Relaxed structures: Mg(OH)2 on MoSeTe

In the stack, the two sheets are strained by up to about 3% to share a cell.

The stack (H18Mg9Mo7O18Se7Te7), relaxed in r2SCAN+rVV10:
66
Lattice="9.2087 0 0 -4.6044 7.975 0 0 0 24.166" pbc="T T F"
Se 3.947 0.757 7.022
Se 0.657 1.895 7.022
Se 6.577 3.034 7.021
Se 3.288 4.174 7.021
Se -0.001 5.314 7.022
Se -3.289 6.454 7.022
Se 2.632 7.592 7.022
Mo 5.919 1.135 8.61
Mo 2.63 2.275 8.61
Mo -0.657 3.415 8.61
Mo 5.263 4.555 8.608
Mo 1.972 5.695 8.61
Mo -1.315 6.832 8.61
Mo 4.604 7.972 8.611
Te 3.944 0.756 10.442
Te 0.657 1.896 10.445
Te 6.577 3.033 10.439
Te 3.289 4.176 10.436
Te 0 5.314 10.445
Te -3.288 6.452 10.442
Te 2.631 7.593 10.445
H 1.844 1.054 13.164
H 4.912 1.053 13.167
H 7.983 1.053 13.164
H 0.31 3.712 13.164
H 3.379 3.714 13.172
H 6.449 3.71 13.17
H -1.225 6.369 13.164
H 1.845 6.372 13.164
H 4.916 6.37 13.167
O 1.845 1.056 14.123
O 4.918 1.059 14.126
O 7.983 1.059 14.123
O 0.309 3.715 14.123
O 3.379 3.713 14.13
O 6.448 3.72 14.129
O -1.227 6.376 14.123
O 1.842 6.372 14.123
O 4.909 6.374 14.126
Mg 0.312 0.178 15.17
Mg 3.383 0.179 15.17
Mg 6.452 0.178 15.17
Mg -1.223 2.837 15.171
Mg 1.848 2.837 15.171
Mg 4.918 2.837 15.172
Mg -2.758 5.495 15.171
Mg 0.312 5.494 15.17
Mg 3.381 5.494 15.171
O 0.31 1.945 16.216
O 3.38 1.944 16.217
O 6.45 1.944 16.217
O -1.224 4.603 16.216
O 1.844 4.603 16.217
O 4.914 4.603 16.218
O -2.759 7.261 16.216
O 0.31 7.261 16.216
O 3.379 7.261 16.216
H 0.31 1.939 17.175
H 3.379 1.939 17.176
H 6.449 1.939 17.175
H -1.225 4.598 17.175
H 1.844 4.598 17.175
H 4.914 4.598 17.176
H -2.76 7.256 17.175
H 0.31 7.256 17.175
H 3.379 7.256 17.175
